Relaxed structures from a DFT study of one Kr atom in organosilicate glass (SiCOH) with CH2 as a quarter of its bridges (modelled as Si32C16O48H32)

They can include metastable forms, forms that only their symmetry keeps from distorting, and reference structures, such as a clean host or a free molecule. Many lattices were held, and may come from another functional. Learned potentials proposed many of the starting structures, and made any amorphous part.

A cell of the film with one added Kr (16 C, 32 H, 1 Kr, 48 O and 32 Si atoms), relaxed in r2SCAN+rVV10:
129
Lattice="12.08 0.0068 0.0927 0.0092 11.5785 -0.2185 0.0942 -0.2168 11.8765" pbc="T T T"
O 8.791 7.12 0.068
O 8.553 0.614 0.177
O 2.39 2.039 0.367
H 10.366 4.011 0.385
H 1.261 9.557 0.381
C 6.661 5.354 0.5
Si 8.51 5.613 0.696
O 11.193 7.987 0.722
H 3.931 6.664 0.754
Si 3.268 0.821 0.989
Si 1.52 3.272 0.971
O 4.735 1.347 1.367
C 1.457 9.316 1.424
H 2.487 8.946 1.489
Si 8.294 0.993 1.744
Si 11.415 1.448 1.681
O 7.163 2.179 1.724
C 4.046 6.438 1.826
O 1.097 6.54 1.788
Si 0.269 7.959 1.795
O 0.336 2.691 1.907
O 2.439 4.229 1.853
H 6.939 10.589 1.868
Si 5.567 5.345 2.018
O 12.001 0.056 2.272
O 2.567 0.253 2.335
H 4.283 7.39 2.32
Si 5.676 2.234 2.383
O 5.205 3.786 2.385
Si 2.419 5.758 2.366
Si 1.294 10.862 2.388
C 9.805 1.765 2.474
H 9.62 2.845 2.478
C 9.123 5.766 2.466
H 9.672 6.716 2.467
C 7.673 11.112 2.502
H 9.871 4.999 2.705
H 8.495 10.401 2.669
O 6.385 5.988 3.291
H 9.901 1.465 3.527
H 10.701 8.902 3.459
C 11.593 8.268 3.567
Si 7.906 5.816 3.86
O 2.251 5.635 3.979
H 11.27 7.328 4.035
O 1.19 10.552 3.984
C 5.702 1.455 4.06
H 4.913 10.057 4.122
Si 6.819 -0.023 4.329
H 4.692 1.121 4.314
O 8.032 4.364 4.632
O 2.109 8.178 4.587
Si 0.743 9.106 4.602
Kr 2.609 2.592 4.668
H 8.023 8.136 4.739
H 6.328 9.183 4.659
H 5.951 2.232 4.795
C 5.795 10.135 4.781
C 8.214 7.135 5.141
Si 2.187 6.668 5.194
O 8.025 0.306 5.425
H 9.297 7.11 5.358
O 0.852 6.462 6.102
O 3.482 6.46 6.12
Si 8.295 4.073 6.201
H 0.482 1.899 6.283
C 0.146 9.234 6.345
H 0.706 3.631 6.533
O 9.9 3.985 6.489
H 11.208 9.651 6.462
Si 5.09 10.175 6.486
O 7.639 2.643 6.596
Si 8.35 1.186 6.737
O 4.045 8.949 6.739
Si 7.449 6.841 6.82
O 4.272 -0.005 6.934
O 9.947 1.423 6.945
O 5.857 7.099 6.915
H 0.799 9.927 6.893
C 0.359 2.708 7.013
O 7.624 5.235 7.084
Si 4.312 7.4 7.136
Si 0.234 7.563 7.15
Si 10.639 2.844 7.404
O 10.864 6.992 7.635
H 8.484 8.85 7.716
O 6.189 10.076 7.708
O 7.839 0.489 8.08
C 8.257 7.862 8.135
O 2.861 1.768 8.19
Si 3.849 0.517 8.425
O 1.224 7.671 8.427
Si 1.401 2.399 8.498
O 3.803 7.113 8.655
Si 6.772 11.22 8.725
Si 9.746 7.069 8.811
H 7.525 8.02 8.937
O 3.016 10.891 8.92
O 10.267 3.148 8.976
H 10.612 10.354 9.018
H 9.959 0.407 9.192
H 5.775 1.825 9.24
O 1.74 3.844 9.163
O 9.284 5.586 9.282
C 5.39 0.812 9.423
O 0.59 1.417 9.509
Si 2.425 7.409 9.467
C 10.381 11.224 9.647
O 7.611 10.517 9.935
Si 10.198 4.443 9.976
O 11.67 5.162 10.027
O 10.458 7.851 10.057
Si 1.117 4.799 10.299
Si 2.508 10.35 10.348
O 2.026 6.144 10.411
O 2.644 8.733 10.379
H 5.161 0.748 10.492
Si 11.922 0.355 10.57
O 0.951 10.752 10.576
Si 8.993 10.777 10.8
O 3.428 11.004 11.526
H 8.952 3.148 11.628
Si 10.022 7.998 11.615
O 1.03 3.957 11.66
C 9.576 4.052 11.663
H 6.426 5.942 11.704
O 9.376 9.486 11.734
H 6.58 4.198 11.835
O 11.508 1.122 11.936

A cell of the film with one added Kr (16 C, 32 H, 1 Kr, 48 O and 32 Si atoms), relaxed in r2SCAN+rVV10:
129
Lattice="12.08 0.0068 0.0927 0.0092 11.5785 -0.2185 0.0942 -0.2168 11.8765" pbc="T T T"
O 9.269 9.731 -0.104
H 6.47 4.393 0.014
Kr 5.681 8.963 -0.01
O 11.382 1.382 0.087
O 8.766 7.145 0.071
O 8.505 0.631 0.226
O 2.357 2.063 0.419
H 10.311 3.999 0.387
H 1.23 9.562 0.424
C 6.629 5.362 0.506
Si 8.478 5.636 0.696
H 3.836 6.66 0.784
O 11.166 7.995 0.764
Si 1.486 3.293 1.026
Si 3.226 0.846 1.054
O 4.696 1.359 1.432
H 2.454 8.969 1.545
C 1.422 9.331 1.471
Si 11.372 1.472 1.71
Si 8.243 1.034 1.788
O 7.116 2.224 1.763
Si 0.236 7.969 1.847
O 0.288 2.715 1.944
O 2.392 4.221 1.947
O 1.062 6.547 1.873
C 3.991 6.45 1.854
H 6.856 10.668 1.948
Si 5.528 5.385 2.021
O 11.955 0.075 2.294
H 4.218 7.415 2.326
O 2.513 0.291 2.401
Si 5.626 2.286 2.421
O 5.15 3.831 2.381
Si 2.387 5.756 2.441
Si 1.245 10.884 2.428
C 9.764 1.796 2.506
H 9.59 2.878 2.514
C 9.092 5.801 2.466
H 9.654 6.743 2.455
C 7.598 11.189 2.572
H 9.83 5.027 2.717
H 8.402 10.464 2.763
O 6.353 6.021 3.295
H 10.664 8.916 3.512
H 9.864 1.495 3.558
C 11.555 8.28 3.616
Si 7.876 5.872 3.861
O 1.138 10.568 4.022
C 5.649 1.585 4.131
O 2.259 5.626 4.058
H 11.236 7.338 4.08
H 4.805 10.192 4.173
Si 6.738 0.074 4.391
H 4.626 1.358 4.46
O 8.028 4.429 4.646
O 2.083 8.19 4.615
Si 0.713 9.116 4.641
H 6.222 9.273 4.629
H 7.92 8.203 4.72
H 6.009 2.384 4.794
C 5.708 10.225 4.807
C 8.162 7.215 5.129
Si 2.184 6.689 5.248
H 9.249 7.238 5.321
O 7.952 0.375 5.488
Si 8.325 4.144 6.21
O 0.851 6.481 6.156
O 3.481 6.516 6.177
H 0.542 1.875 6.276
C 0.143 9.252 6.392
H 0.786 3.611 6.49
O 9.936 4.032 6.463
H 11.21 9.678 6.524
Si 5.064 10.238 6.531
O 7.654 2.73 6.631
Si 8.337 1.263 6.778
Si 7.449 6.912 6.831
O 4.043 8.999 6.81
H 0.812 9.942 6.925
O 4.242 0.049 7.005
O 9.944 1.475 6.951
C 0.407 2.706 6.981
O 5.855 7.137 6.977
O 7.674 5.314 7.095
Si 4.311 7.449 7.197
Si 0.23 7.584 7.197
Si 10.678 2.889 7.376
O 10.858 7.014 7.669
H 8.523 8.913 7.725
O 6.209 10.153 7.71
O 7.834 0.594 8.14
C 8.268 7.932 8.141
O 2.872 1.831 8.287
Si 3.839 0.562 8.502
Si 1.388 2.437 8.524
O 1.213 7.69 8.477
O 3.8 7.159 8.716
Si 9.735 7.114 8.838
Si 6.778 11.28 8.754
H 7.53 8.109 8.932
O 10.334 3.226 8.951
O 2.999 10.934 8.984
H 10.585 10.398 9.054
H 9.927 0.45 9.235
O 1.668 3.899 9.177
H 5.756 1.86 9.346
O 9.27 5.631 9.305
C 5.385 0.837 9.496
O 0.564 1.455 9.526
Si 2.414 7.441 9.52
C 10.36 11.268 9.685
O 7.622 10.553 9.943
Si 10.194 4.488 9.988
O 11.646 5.235 10.119
O 10.444 7.895 10.086
Si 1.095 4.842 10.349
O 2.609 8.77 10.429
Si 2.474 10.386 10.402
O 2.026 6.172 10.463
Si 11.899 0.4 10.598
H 5.165 0.732 10.564
O 0.918 10.792 10.616
Si 8.98 10.81 10.841
H 8.894 3.176 11.601
Si 10.005 8.024 11.645
O 3.381 11.03 11.593
O 1.037 3.987 11.704
C 9.534 4.066 11.655
H 6.388 5.906 11.665

A cell of the film with one added Kr (16 C, 32 H, 1 Kr, 48 O and 32 Si atoms), relaxed in r2SCAN+rVV10:
129
Lattice="11.8382 0.1619 0.2626 0.1612 11.999 0.07 0.2624 0.0721 12.0268" pbc="T T T"
C 9.445 9.133 0.262
O 8.103 4.064 0.47
H 9.864 10.027 0.746
O 4.817 1.429 0.816
H 1.383 0.941 0.878
O 8.37 6.608 0.938
O 2.391 9.824 0.98
H 7.462 11.523 1.06
H 4.134 3.858 1.379
Si 5.917 9.694 1.547
Si 8.549 8.11 1.565
H 7.31 2.478 1.735
Si 8.077 5.176 1.655
C 6.714 11.336 1.841
O 7.055 8.616 1.964
Si 5.625 0.889 2.139
H 1.113 4.857 2.134
O 6.626 5.119 2.371
C 4.097 4.06 2.457
H 10.326 4.817 2.461
H 2.501 7.364 2.476
O 4.602 9.505 2.476
Si 2.985 9.67 2.475
C 6.709 2.283 2.63
H 3.93 5.147 2.556
H 0.263 3.458 2.808
H 7.298 11.152 2.761
O 2.343 1.702 2.886
H 10.572 8.309 2.931
C 1.045 4.199 3.01
C 9.362 4.96 2.969
H 1.113 8.285 3.042
Si 5.837 3.864 3.127
C 9.529 8.04 3.156
C 2.201 8.175 3.158
O 2.578 11.037 3.249
Si 2.641 3.281 3.273
Kr 10.605 0.193 3.401
O 4.614 0.544 3.389
H 7.404 1.983 3.42
H 9.187 4.05 3.56
Si 3.017 0.444 3.699
H 9.153 8.832 3.818
Si 9.649 6.429 4.099
Si 0.631 5.17 4.519
O 11.2 6.326 4.612
O 3.014 3.295 4.871
O 1.913 6.072 4.928
Si 2.474 7.586 4.866
C 6.035 4.106 4.978
H 6.915 0.769 5.1
H 7.005 4.626 5.051
H 5.284 4.837 5.317
O 4.048 7.542 5.272
O 8.686 6.4 5.429
C 2.633 0.592 5.481
H 1.55 0.44 5.586
H 8.255 1.797 5.623
O 0.326 4.138 5.743
H 8.912 10.642 5.848
C 7.293 1.368 5.94
O 1.698 8.55 5.908
Si 3.112 2.243 6.112
O 6.511 7.65 6.14
H 3.276 11.778 6.096
Si 6.128 2.776 6.286
Si 4.976 7.97 6.515
O 4.636 2.22 6.657
Si 7.896 7.021 6.7
O 4.761 9.539 6.836
H 10.002 11.617 6.807
C 9.114 10.966 6.881
Si 0.975 3.983 7.213
O 11.176 9.043 7.238
Si 7.592 0.148 7.304
O 2.105 2.826 7.253
Si 0.922 8.924 7.264
O 8.733 8.193 7.417
O 6.321 11.429 7.646
O 6.729 3.428 7.658
O 1.661 5.379 7.681
O 1.325 10.448 7.667
O 7.57 5.905 7.825
O 4.553 7.162 7.844
Si 9.696 9.446 7.77
Si 5.06 10.55 8.072
O 3.728 11.424 8.334
O 1.314 7.866 8.437
O 11.616 3.805 8.511
Si 6.879 4.681 8.638
O 8.047 0.857 8.707
Si 2.192 11.168 8.847
Si 1.59 6.352 8.981
O 1.458 0.643 9.176
O 5.402 5.094 9.187
Si 4.58 6.478 9.305
H 3.898 2.25 9.42
O 9.826 9.641 9.389
O 5.381 9.755 9.43
O 3.035 6.276 9.747
O 7.779 4.273 9.908
Si 11.654 4.102 10.116
H 11.181 6.468 10.189
H 2.758 9.189 10.189
Si 7.679 0.711 10.271
C 2.123 10.072 10.311
C 12.1 5.893 10.381
O 5.334 7.381 10.418
O 7.613 8.77 10.387
H 1.09 9.715 10.423
O 6.083 0.731 10.495
Si 1.802 1.591 10.495
C 3.584 2.149 10.469
O 0.897 2.943 10.518
Si 6.01 8.838 10.589
O 10.216 3.76 10.732
Si 8.882 9.74 10.714
H 3.642 3.153 10.907
O 8.414 11.294 10.901
Si 8.661 3.535 11.035
O 8.345 1.942 11.087
H 0.535 5.91 11.166
Si 4.717 0.991 11.337
O 4.141 11.555 11.587
Si 2.623 10.988 11.808
H 0.34 0.27 11.952
C 1.413 0.504 11.96
H 10.574 8.579 12.023
O 5.726 9.426 12.051

A cell of the film with one added Kr (16 C, 32 H, 1 Kr, 48 O and 32 Si atoms), relaxed in r2SCAN+rVV10:
129
Lattice="11.8382 0.1619 0.2626 0.1612 11.999 0.07 0.2624 0.0721 12.0268" pbc="T T T"
O 8.105 4.064 0.448
H 9.871 10.027 0.722
O 4.819 1.431 0.789
H 1.385 0.933 0.852
O 8.373 6.609 0.915
O 2.399 9.816 0.949
H 7.468 11.523 1.045
H 4.136 3.862 1.356
Si 8.552 8.111 1.543
Si 5.917 9.694 1.522
Si 8.079 5.177 1.633
H 7.31 2.479 1.713
C 6.713 11.337 1.819
O 7.057 8.618 1.939
Si 5.624 0.891 2.114
H 1.117 4.864 2.112
C 4.099 4.063 2.434
H 10.33 4.819 2.438
O 6.63 5.12 2.35
Si 2.986 9.669 2.448
H 3.931 5.15 2.534
H 2.497 7.365 2.452
O 4.604 9.507 2.453
C 6.707 2.283 2.607
H 7.287 11.151 2.744
H 0.265 3.463 2.78
O 2.341 1.705 2.859
C 9.365 4.961 2.946
H 10.571 8.318 2.915
C 1.047 4.203 2.985
H 1.114 8.288 3.023
Kr 10.325 0.322 3.142
Si 5.838 3.866 3.105
C 9.529 8.042 3.135
C 2.202 8.175 3.135
Si 2.642 3.283 3.248
O 2.575 11.038 3.215
O 4.61 0.544 3.361
H 7.401 1.983 3.398
H 9.191 4.051 3.536
Si 3.013 0.444 3.67
H 9.146 8.83 3.799
Si 9.652 6.43 4.076
Si 0.634 5.171 4.496
O 11.202 6.327 4.591
O 3.015 3.295 4.846
Si 2.478 7.586 4.842
O 1.917 6.072 4.904
C 6.037 4.105 4.957
H 7.009 4.624 5.029
H 6.915 0.767 5.077
O 4.053 7.541 5.246
H 5.288 4.838 5.297
O 8.689 6.398 5.406
C 2.628 0.591 5.452
H 1.543 0.445 5.554
H 8.258 1.797 5.594
O 0.33 4.139 5.72
H 8.914 10.638 5.822
C 7.297 1.368 5.915
O 1.704 8.548 5.887
Si 3.113 2.239 6.085
O 6.515 7.648 6.119
H 3.266 11.774 6.068
Si 6.129 2.773 6.262
Si 4.98 7.97 6.49
O 4.637 2.212 6.627
Si 7.899 7.018 6.678
O 4.768 9.54 6.809
H 10.005 11.611 6.78
C 9.116 10.962 6.855
O 2.11 2.825 7.228
Si 0.981 3.984 7.189
Si 0.924 8.923 7.24
O 11.178 9.042 7.212
Si 7.597 0.147 7.278
O 8.737 8.188 7.399
O 6.725 3.422 7.638
O 1.327 10.447 7.643
O 6.326 11.431 7.62
O 1.666 5.379 7.659
Si 9.698 9.443 7.746
O 7.572 5.898 7.8
O 4.552 7.167 7.821
Si 5.066 10.551 8.045
O 3.732 11.423 8.306
O 1.312 7.865 8.415
O 11.622 3.803 8.487
Si 6.876 4.678 8.614
O 8.055 0.854 8.682
Si 2.197 11.166 8.82
Si 1.592 6.352 8.959
O 1.462 0.64 9.15
O 5.399 5.095 9.158
Si 4.582 6.481 9.28
H 3.896 2.255 9.396
O 9.83 9.643 9.365
O 5.388 9.756 9.403
O 3.037 6.281 9.726
O 7.771 4.271 9.888
Si 11.656 4.1 10.092
Si 7.684 0.711 10.246
H 11.185 6.465 10.172
H 2.77 9.188 10.159
C 2.132 10.069 10.283
C 3.584 2.15 10.444
C 12.104 5.89 10.36
O 5.338 7.383 10.392
O 7.617 8.771 10.366
H 1.101 9.707 10.397
O 6.088 0.737 10.468
Si 1.803 1.588 10.47
O 0.89 2.935 10.498
Si 6.014 8.84 10.564
O 10.212 3.77 10.701
Si 8.886 9.741 10.692
H 3.64 3.153 10.885
O 8.418 11.296 10.879
Si 8.66 3.537 11.012
O 8.352 1.942 11.061
H 0.543 5.905 11.145
Si 4.72 0.993 11.31
O 4.147 11.555 11.559
Si 2.631 10.984 11.781
H 0.345 0.26 11.923
C 1.417 0.497 11.934
H 10.578 8.578 12.001
O 5.726 9.427 12.026
C 9.712 9.206 12.266

A cell of the film with one added Kr (16 C, 32 H, 1 Kr, 48 O and 32 Si atoms), relaxed in r2SCAN+rVV10:
129
Lattice="11.8382 0.1619 0.2626 0.1612 11.999 0.07 0.2624 0.0721 12.0268" pbc="T T T"
H 0.143 0.257 0.063
O 8.05 4.047 0.498
H 9.906 9.965 0.719
O 4.83 1.436 0.833
H 1.496 0.994 0.95
O 8.331 6.595 0.954
O 2.454 9.847 1.024
H 7.454 11.528 1.057
H 4.152 3.861 1.468
Si 8.554 8.095 1.57
Si 5.936 9.691 1.597
Si 8.071 5.162 1.685
H 7.336 2.483 1.798
C 6.724 11.343 1.854
O 7.086 8.629 2.023
Si 5.634 0.893 2.159
H 1.138 4.89 2.213
H 10.359 4.845 2.425
C 4.119 4.063 2.546
O 6.653 5.104 2.463
H 2.532 7.38 2.545
O 4.635 9.521 2.548
Si 3.018 9.689 2.53
H 3.967 5.152 2.645
C 6.722 2.271 2.68
H 10.632 8.207 2.845
H 7.327 11.171 2.764
H 0.277 3.499 2.887
O 2.348 1.725 2.964
C 9.402 4.957 2.956
C 1.065 4.233 3.09
C 9.585 8.015 3.123
H 1.143 8.307 3.101
Si 5.859 3.846 3.208
C 2.231 8.198 3.217
O 2.592 11.052 3.298
O 4.624 0.552 3.41
Si 2.651 3.301 3.355
H 7.402 1.942 3.472
H 9.261 4.036 3.54
Si 3.034 0.458 3.751
H 9.294 8.847 3.779
Si 9.661 6.423 4.095
Si 0.642 5.21 4.592
O 11.191 6.337 4.669
Si 2.501 7.628 4.932
O 3.009 3.312 4.956
O 1.913 6.125 5.007
C 6.066 4.06 5.065
H 7.055 4.544 5.137
H 6.777 0.687 5.156
O 4.08 7.564 5.334
H 5.342 4.817 5.409
O 8.645 6.396 5.384
C 2.676 0.583 5.54
H 8.178 1.664 5.612
H 1.61 0.355 5.655
O 0.336 4.195 5.828
C 7.218 1.272 5.976
O 1.733 8.61 5.967
H 8.158 10.137 6.073
H 3.378 11.797 6.141
Si 3.095 2.245 6.185
O 6.568 7.743 6.22
H 9.57 11.159 6.179
Si 6.116 2.716 6.364
Si 5.012 7.999 6.574
O 4.609 2.221 6.748
Si 7.908 6.963 6.712
Kr 10.939 1.319 6.776
C 8.796 10.679 6.792
O 4.748 9.56 6.904
O 11.166 9.104 7.22
O 2.08 2.827 7.32
Si 0.99 4.024 7.292
Si 0.903 8.966 7.298
Si 7.689 12.055 7.41
O 8.858 7.965 7.539
O 7.501 5.792 7.742
O 1.271 10.487 7.737
O 6.732 3.309 7.758
O 1.71 5.402 7.759
Si 9.659 9.356 7.774
O 6.239 11.459 7.829
O 4.616 7.161 7.891
Si 4.985 10.546 8.175
O 3.66 11.429 8.41
O 1.283 7.895 8.468
O 11.63 3.885 8.603
O 8.11 0.761 8.698
Si 6.862 4.624 8.661
Si 2.125 11.197 8.927
Si 1.612 6.4 9.038
O 5.386 5.052 9.209
O 1.415 0.68 9.26
Si 4.616 6.468 9.346
H 3.903 2.244 9.427
O 9.813 9.659 9.376
O 5.244 9.703 9.518
O 3.063 6.347 9.794
O 7.806 4.316 9.927
Si 11.683 4.164 10.21
C 0.307 5.787 10.207
H 2.661 9.204 10.25
Si 7.728 0.712 10.269
H 11.224 6.526 10.298
O 7.581 8.846 10.354
C 2.061 10.109 10.393
O 6.134 0.761 10.519
C 3.61 2.161 10.483
O 5.41 7.325 10.468
Si 1.819 1.629 10.562
O 0.917 2.986 10.601
Si 5.991 8.824 10.637
H 1.022 9.792 10.553
Si 8.881 9.757 10.712
O 10.236 3.848 10.826
H 3.695 3.17 10.906
O 8.411 1.965 11.034
O 8.463 11.318 10.954
Si 8.676 3.566 11.057
H 0.61 5.971 11.245
Si 4.752 1.002 11.345
O 4.178 11.56 11.579
Si 2.658 11.018 11.861
C 1.48 0.552 12.047
H 10.538 8.506 11.979
O 5.733 9.384 12.114
C 9.702 9.164 12.267

A cell of the film with one added Kr (16 C, 32 H, 1 Kr, 48 O and 32 Si atoms), relaxed in r2SCAN+rVV10:
129
Lattice="12.4767 0.0585 -0.1955 0.0595 11.8126 0.023 -0.1961 0.0232 11.8297" pbc="T T T"
Si 1.949 10.906 0.06
H 2.277 3.84 0.164
C 2.326 2.776 0.429
C 10.299 0.254 0.509
H 7.673 8.535 0.499
H 1.285 2.463 0.601
O 0.486 11.23 0.617
Si 6.719 6.274 0.682
H 9.401 11.572 0.746
H 10.165 1.309 0.784
H 8.904 7.347 0.915
H 7.441 3.924 0.955
H 2.468 5.882 1.017
O 5.186 6.753 1.101
C 7.876 7.667 1.144
O 2.948 10.728 1.319
O 5.346 11.782 1.26
Si 11.748 11.306 1.491
C 7.172 4.735 1.644
O 4.74 3.266 1.903
O 11.409 9.752 1.91
Si 3.226 2.687 2.047
H 11.958 5.061 2.022
C 2.521 6.252 2.048
H 1.953 7.194 2.067
Si 4.033 11.545 2.191
H 8.052 4.93 2.272
Si 4.288 6.639 2.466
O 3.327 1.154 2.606
Si 5.819 4.162 2.743
Si 7.862 8.262 2.898
C 12.228 0.46 2.963
H 0.823 0.611 3.039
H 11.725 1.436 2.963
C 12.353 4.97 3.042
O 2.382 3.567 3.12
O 9.264 8.998 3.241
O 6.645 9.309 3.17
Si 1.747 5.078 3.261
O 4.988 5.441 3.346
O 4.342 8.014 3.334
Si 10.873 9.08 3.291
H 12.141 3.939 3.368
O 11.535 7.619 3.497
O 4.42 10.672 3.478
Si 5.176 9.29 3.859
O 6.444 3.289 3.952
O 7.656 7.057 3.985
H 9.049 1.971 4.086
Si 11.464 6.132 4.187
O 9.872 5.738 4.35
O 11.3 10.039 4.512
H 9.788 3.463 4.642
O 2.17 5.662 4.722
Si 12.033 11.494 4.656
C 9.123 2.651 4.951
Si 8.551 6.312 5.124
Si 7.415 3.33 5.259
O 10.989 0.641 5.492
O 5.259 9.248 5.479
H 1.563 10.2 5.51
H 1.788 0.131 5.626
C 1.109 11.15 5.817
C 7.521 5.032 5.945
C 12.203 6.072 5.896
H 6.506 5.447 6.021
Si 9.874 1.533 6.229
Si 1.527 5.555 6.216
O 6.663 2.357 6.341
H 12.073 7.072 6.332
O 9.069 7.341 6.284
O 6.24 11.564 6.3
H 1.388 3.073 6.394
H 11.585 5.394 6.503
H 3.002 3.722 6.646
Si 6.045 10 6.67
O 8.631 0.615 6.757
C 1.942 3.869 6.91
O 7.504 9.335 6.857
Si 7.049 0.93 6.967
H 7.901 4.935 6.973
O 2.278 6.667 7.141
H 5.008 6.944 7.27
O 10.612 2.224 7.524
Si 8.46 8.211 7.514
O 11.649 10.484 7.591
Si 0.641 11.137 7.587
O 0.453 0.88 8.033
H 5.066 5.334 7.969
O 5.213 9.877 8.066
C 4.881 6.39 8.215
O 9.687 8.863 8.322
Si 11.872 1.956 8.527
O 7.586 7.275 8.513
O 1.677 10.31 8.53
O 6.725 0.992 8.557
Si 3.071 6.609 8.573
H -0.088 7.478 8.609
Si 1.731 3.706 8.741
Si 11.075 9.542 8.793
O 0.147 3.311 9.006
O 2.828 8.055 9.278
O 2.622 2.498 9.399
Si 6.217 6.956 9.379
C -0.097 8.239 9.4
Si 1.576 9.041 9.549
C 2.239 5.287 9.602
Si 5.739 9.861 9.607
O 7.275 10.444 9.622
O 9.02 0.603 9.742
Si 7.481 0.233 9.768
O 11.435 1.318 9.958
H 1.343 5.769 10.022
H 12.141 7.79 10.148
O 5.765 8.347 10.131
O 10.835 10.496 10.095
Si 10.389 0.2 10.519
H 2.886 5.046 10.455
H 7.576 5.326 10.566
O 4.901 10.824 10.611
H 5.886 4.898 10.658
C 6.577 5.754 10.724
Si 2.799 1.809 10.85
O 2.118 0.338 10.899
O 4.396 1.59 11.067
Kr 10.481 4.811 11.095
O 1.743 9.554 11.074
O 6.823 0.666 11.19
Si 5.272 0.311 11.496

A cell of the film with one added Kr (16 C, 32 H, 1 Kr, 48 O and 32 Si atoms), relaxed in r2SCAN+rVV10:
129
Lattice="12.4767 0.0585 -0.1955 0.0595 11.8126 0.023 -0.1961 0.0232 11.8297" pbc="T T T"
Si 1.945 10.909 0.051
H 2.292 3.846 0.153
C 2.332 2.782 0.417
C 10.295 0.261 0.5
H 7.658 8.543 0.492
H 1.288 2.476 0.589
O 0.481 11.235 0.603
Si 6.719 6.277 0.672
H 9.397 11.58 0.738
H 10.164 1.316 0.774
H 8.899 7.363 0.899
H 7.448 3.929 0.952
H 2.464 5.891 1.003
O 5.183 6.752 1.087
C 7.869 7.675 1.133
O 5.339 11.785 1.248
O 2.94 10.73 1.313
Si 11.744 11.31 1.478
C 7.174 4.74 1.638
O 4.744 3.265 1.895
O 11.405 9.755 1.894
Si 3.229 2.69 2.037
H 11.953 5.048 2.014
C 2.517 6.257 2.036
H 1.95 7.199 2.059
Si 4.029 11.548 2.181
H 8.05 4.941 2.269
Si 4.286 6.642 2.453
O 3.324 1.157 2.596
Si 5.819 4.166 2.734
Si 7.86 8.265 2.89
C 12.228 0.459 2.952
H 0.825 0.603 3.028
H 11.732 1.438 2.954
C 12.352 4.967 3.033
O 2.384 3.572 3.108
Si 1.746 5.081 3.249
O 9.262 9.001 3.23
O 6.644 9.313 3.167
O 4.985 5.444 3.333
O 4.341 8.018 3.318
Si 10.872 9.08 3.274
H 12.146 3.938 3.369
O 11.532 7.618 3.474
O 4.418 10.675 3.468
Si 5.173 9.293 3.849
O 6.444 3.296 3.946
O 7.656 7.058 3.974
H 9.043 1.977 4.073
Si 11.464 6.135 4.175
O 9.873 5.74 4.344
O 11.303 10.035 4.497
H 9.788 3.464 4.638
Si 12.031 11.492 4.644
O 2.17 5.666 4.71
C 9.12 2.652 4.942
Si 8.551 6.316 5.115
Si 7.413 3.334 5.253
O 10.98 0.635 5.478
O 5.25 9.248 5.47
H 1.557 10.195 5.503
H 1.786 0.125 5.62
C 1.104 11.146 5.81
C 7.526 5.035 5.941
C 12.205 6.088 5.882
H 6.512 5.451 6.027
Si 9.867 1.528 6.216
Si 1.525 5.559 6.203
O 6.66 2.359 6.334
H 12.089 7.096 6.307
O 9.065 7.35 6.272
O 6.228 11.566 6.289
H 1.389 3.075 6.376
H 11.582 5.425 6.5
H 2.999 3.728 6.636
O 8.622 0.611 6.742
Si 6.036 10.002 6.66
O 7.497 9.341 6.846
C 1.938 3.872 6.896
Si 7.041 0.929 6.955
H 7.914 4.936 6.966
O 2.279 6.669 7.129
H 5.003 6.939 7.261
O 10.604 2.218 7.511
Si 8.454 8.217 7.504
O 11.643 10.48 7.581
Si 0.635 11.133 7.579
O 0.445 0.875 8.027
H 5.06 5.329 7.962
O 5.205 9.877 8.056
C 4.876 6.386 8.208
O 9.679 8.865 8.317
O 6.718 0.988 8.546
Si 11.865 1.955 8.516
O 7.576 7.28 8.499
O 1.672 10.308 8.523
Si 3.066 6.607 8.563
H -0.1 7.464 8.623
Si 1.724 3.705 8.726
Si 11.069 9.541 8.786
O 0.14 3.311 8.989
O 2.821 8.052 9.271
O 2.614 2.497 9.386
Si 6.212 6.955 9.369
C -0.104 8.239 9.4
Si 1.57 9.04 9.542
C 2.233 5.285 9.589
Si 5.73 9.858 9.597
O 7.267 10.439 9.611
O 9.015 0.594 9.727
Si 7.475 0.227 9.756
O 11.425 1.325 9.95
H 1.338 5.766 10.012
O 5.755 8.345 10.121
O 10.834 10.499 10.087
H 12.136 7.806 10.157
H 2.882 5.042 10.44
Si 10.383 0.203 10.509
H 5.89 4.898 10.649
H 7.579 5.328 10.554
O 4.894 10.824 10.601
C 6.579 5.755 10.713
Si 2.799 1.811 10.837
O 2.117 0.341 10.892
Kr 10.605 5.104 10.974
O 4.395 1.592 11.05
O 1.742 9.555 11.067
O 6.819 0.663 11.179
Si 5.268 0.311 11.483
